Relaxed structures: InAs0.9375P0.0625/In0.1875Ga0.8125Sb on GaSb(001)

Each layer is strained to the substrate's lattice, and an alloy is one quasirandom cell.

A superlattice of the two layers (As23Ga20In28PSb24), relaxed in r2SCAN:
96
Lattice="8.6394 0 0 0 8.6394 0 0 0 36.9041" pbc="T T T"
In 0 0.001 0.697
In 0 4.319 0.704
In 4.32 4.322 0.748
In 4.32 8.637 0.701
As 2.157 0.001 2.222
As 6.482 0.001 2.222
As 2.147 4.318 2.24
As 6.492 4.318 2.24
In 2.152 2.156 3.757
In 6.488 2.156 3.757
In 2.155 6.483 3.75
In 6.484 6.483 3.75
As 0 2.158 5.288
As 4.32 2.159 5.261
As 0 6.482 5.269
As 4.32 6.481 5.258
In 4.32 -0.001 6.776
In 0 4.33 6.797
In 4.32 4.32 6.777
In 0 8.629 6.798
As 2.169 4.33 8.304
As 6.47 4.33 8.304
As 2.168 8.629 8.3
As 6.471 8.629 8.3
In 2.162 2.157 9.8
In 6.477 2.157 9.8
In 2.203 6.483 9.836
In 6.436 6.483 9.836
As 4.32 2.15 11.311
As 0 2.156 11.312
As 0 6.484 11.306
P 4.32 6.49 11.303
In 0 4.324 12.816
In 4.32 4.366 12.753
In 0 8.636 12.831
In 4.32 8.594 12.795
As 2.185 4.328 14.292
As 6.455 4.328 14.292
As 2.167 8.631 14.336
As 6.472 8.631 14.336
In 2.186 2.18 15.819
In 6.454 2.18 15.819
In 2.174 6.459 15.838
In 6.465 6.459 15.838
As 0 2.262 17.312
As 0 6.378 17.335
As 4.32 2.161 17.384
As 4.32 6.479 17.388
In 0 0.006 18.725
Ga 4.32 0 18.697
Ga 0 4.315 18.731
Ga 4.32 4.319 18.697
Sb 2.269 0.002 20.328
Sb 6.37 0.002 20.328
Sb 2.185 4.318 20.25
Sb 6.455 4.318 20.25
Ga 2.223 2.179 21.813
Ga 6.418 2.179 21.813
Ga 2.221 6.46 21.809
Ga 6.419 6.46 21.809
Sb 0.001 2.16 23.231
Sb 0 6.479 23.229
Sb 4.32 2.172 23.439
Sb 4.32 6.467 23.435
In 0 -0.001 24.968
In 0 4.32 24.966
Ga 4.32 4.32 24.975
Ga 4.32 8.638 24.981
Sb 2.247 -0.001 26.617
Sb 6.393 -0.001 26.617
Sb 2.26 4.32 26.594
Sb 6.379 4.32 26.594
Ga 2.213 2.175 28.131
Ga 6.426 2.175 28.131
Ga 2.213 6.464 28.132
Ga 6.427 6.464 28.132
Sb 0 2.241 29.578
Sb 0 6.398 29.581
Sb 4.32 2.159 29.734
Sb 4.32 6.48 29.735
In 0 0.001 31.221
Ga 0 4.318 31.203
Ga 4.32 0 31.268
Ga 4.32 4.32 31.26
Sb 2.148 4.318 32.772
Sb 6.491 4.318 32.772
Sb 2.236 0.002 32.865
Sb 6.404 0.002 32.865
Ga 2.169 6.455 34.345
Ga 6.471 6.455 34.345
Ga 2.173 2.184 34.351
Ga 6.467 2.184 34.351
Sb 0 2.163 35.849
Sb 0 6.476 35.849
Sb 4.32 2.186 35.88
Sb 4.32 6.453 35.873
